Relaxed crystal structures

BaO2 (I4/mmm), relaxed in PBEsol:
{"group": "I4/mmm", "cell": {"a": 3.774, "c": 6.755}, "sites": [["Ba", "2a", 0, 0, 0], ["O", "4e", 0, 0, 0.3913]]}

P3N5 (C2/c), relaxed in HSE06:
{"group": "C2/c", "cell": {"a": 8.121, "b": 5.864, "c": 9.172, "beta": 115.66}, "sites": [["P", "4e", 0, 0.4833, 0.25], ["P", "8f", 0.1339, 0.204, 0.0548], ["N", "4a", 0, 0, 0], ["N", "8f", 0.1449, 0.3544, 0.8998], ["N", "8f", 0.1299, 0.3616, 0.1901]]}

PON (Pnma), relaxed in HSE06:
{"group": "Pnma", "cell": {"a": 4.539, "b": 5.269, "c": 6.795}, "sites": [["P", "4c", 0.9428, 0.25, 0.1095], ["N", "4a", 0, 0, 0], ["O", "4c", 0.1096, 0.25, 0.3162]]}

PON (P212121), relaxed in HSE06:
{"group": "P2_12_12_1", "cell": {"a": 4.551, "b": 4.984, "c": 6.624}, "sites": [["P", "4a", 0.9466, 0.1942, 0.1398], ["N", "4a", 0.0243, 0.3892, 0.314], ["O", "4a", 0.1179, 0.2567, 0.9351]]}

PON (Ima2), relaxed in HSE06:
{"group": "Ima2", "cell": {"a": 5.267, "b": 6.726, "c": 4.557}, "sites": [["P", "4b", 0.25, 0.1093, 0.931], ["N", "4a", 0, 0, 0.0013], ["O", "4b", 0.25, 0.3179, 0.0984]]}

PON (Pnma), relaxed in PBEsol:
{"group": "Pnma", "cell": {"a": 8.729, "b": 5.295, "c": 7.771}, "sites": [["P", "4c", 0.8141, 0.25, 0.0274], ["P", "4c", 0.1258, 0.25, 0.1569], ["N", "8d", 0.1825, -0.0004, 0.0761], ["O", "4c", 0.6613, 0.25, 0.1411], ["O", "4c", 0.9418, 0.25, 0.1775]]}

PON (Ima2), relaxed in PBEsol:
{"group": "Ima2", "cell": {"a": 5.293, "b": 6.719, "c": 4.549}, "sites": [["P", "4b", 0.25, 0.1089, 0.928], ["N", "4a", 0, 0, 0.0031], ["O", "4b", 0.25, 0.3221, 0.0901]]}

PON (P-62c), relaxed in PBEsol:
{"group": "P-62c", "cell": {"a": 7.619, "c": 5.286}, "sites": [["P", "6h", 0.4435, 0.1043, 0.25], ["O", "6h", 0.6715, 0.1445, 0.25], ["N", "6g", 0.3341, 0, 0]]}

PON (Pna21), relaxed in HSE06:
{"group": "Pna2_1", "cell": {"a": 8.957, "b": 7.723, "c": 5.016}, "sites": [["P", "4a", 0.8223, 0.045, 0.303], ["P", "4a", 0.1354, 0.1403, 0.303], ["N", "4a", 0.1711, 0.1084, 0.0031], ["N", "4a", 0.1936, 0.0024, 0.5029], ["O", "4a", 0.6892, 0.1702, 0.3819], ["O", "4a", 0.9604, 0.175, 0.3437]]}
